Relaxed surfaces of YCu2P2 (P-3m1)

Miller indices refer to the conventional cell with roughly a = 3.9 Å, c = 6.5 Å. A slab's termination, or an adsorbate's site, needn't be the most stable one. Unless it was free, the lattice is the bulk crystal's, which may come from another functional.

A (0001) slab with H added as an adsorbate (12 Cu, 1 H, 12 P and 6 Y atoms), relaxed in r2SCAN with the first 15 atoms held:
31
Lattice="0 6.7431 0 -5.8397 3.3716 0 0 0 26.3781" pbc="T T F"
Cu -1.947 1.124 6.649
Cu -3.893 4.495 6.649
Cu 0 4.495 6.649
P -3.893 2.248 6.933
P 0 2.248 6.933
P -1.947 5.619 6.933
Y 0 0 8.709
Y -1.947 3.372 8.709
Y -3.893 6.743 8.709
P -1.947 1.124 10.451
P -3.893 4.495 10.451
P 0 4.495 10.451
Cu -3.893 2.248 11.078
Cu 0 2.248 11.078
Cu -1.947 5.619 11.078
Cu -1.947 1.124 12.79
Cu 0 4.495 12.79
Cu -3.893 4.495 12.853
P -3.893 2.249 13.424
P -5.839 5.619 13.424
P -1.948 5.619 13.424
Y -1.915 3.353 15.108
Y -0.032 6.725 15.108
Y -3.893 6.78 15.108
P -1.947 1.124 16.893
P 0 4.495 16.893
Cu -0.03 2.265 17.09
P -3.893 4.495 17.068
Cu -1.917 5.637 17.09
Cu -3.893 8.956 17.09
H -3.893 4.495 18.493

A (0001) slab (12 Cu, 12 P and 6 Y atoms), relaxed in HSE06+D4 with the first 15 atoms held:
30
Lattice="0 6.7431 0 -5.8397 3.3716 0 0 0 26.3781" pbc="T T F"
Cu -1.947 1.124 6.649
Cu -3.893 4.495 6.649
Cu 0 4.495 6.649
P -3.893 2.248 6.933
P 0 2.248 6.933
P -1.947 5.619 6.933
Y 0 0 8.709
Y -1.947 3.372 8.709
Y -3.893 6.743 8.709
P -1.947 1.124 10.451
P -3.893 4.495 10.451
P 0 4.495 10.451
Cu -3.893 2.248 11.078
Cu 0 2.248 11.078
Cu -1.947 5.619 11.078
Cu -1.947 1.124 12.773
Cu -3.893 4.495 12.773
Cu 0 4.495 12.773
P -3.893 2.248 13.414
P 0 2.248 13.414
P -1.947 5.619 13.414
Y 0 0 15.113
Y -1.947 3.372 15.113
Y -3.893 6.743 15.113
P -1.947 1.124 16.822
P -3.893 4.495 16.822
P 0 4.495 16.822
Cu -3.893 2.248 17.178
Cu 0 2.248 17.178
Cu -1.947 5.619 17.178

A (0001) slab with H added as an adsorbate (12 Cu, 1 H, 12 P and 6 Y atoms), relaxed in HSE06+D4 with the first 15 atoms held:
31
Lattice="0 6.7431 0 -5.8397 3.3716 0 0 0 26.3781" pbc="T T F"
Cu -1.947 1.124 6.649
Cu -3.893 4.495 6.649
Cu 0 4.495 6.649
P -3.893 2.248 6.933
P 0 2.248 6.933
P -1.947 5.619 6.933
Y 0 0 8.709
Y -1.947 3.372 8.709
Y -3.893 6.743 8.709
P -1.947 1.124 10.451
P -3.893 4.495 10.451
P 0 4.495 10.451
Cu -3.893 2.248 11.078
Cu 0 2.248 11.078
Cu -1.947 5.619 11.078
Cu -1.947 1.124 12.765
Cu -3.893 4.495 12.822
Cu 0 4.495 12.765
P -3.893 2.25 13.417
P -5.838 5.618 13.417
P -1.949 5.618 13.417
Y -1.919 3.355 15.062
Y -0.028 6.727 15.062
Y -3.893 6.775 15.062
P -1.947 1.124 16.753
P 0 4.495 16.753
P -3.893 4.495 16.937
Cu -0.036 2.268 17.029
Cu -1.911 5.64 17.029
Cu -3.893 8.95 17.029
H -3.893 4.495 18.359
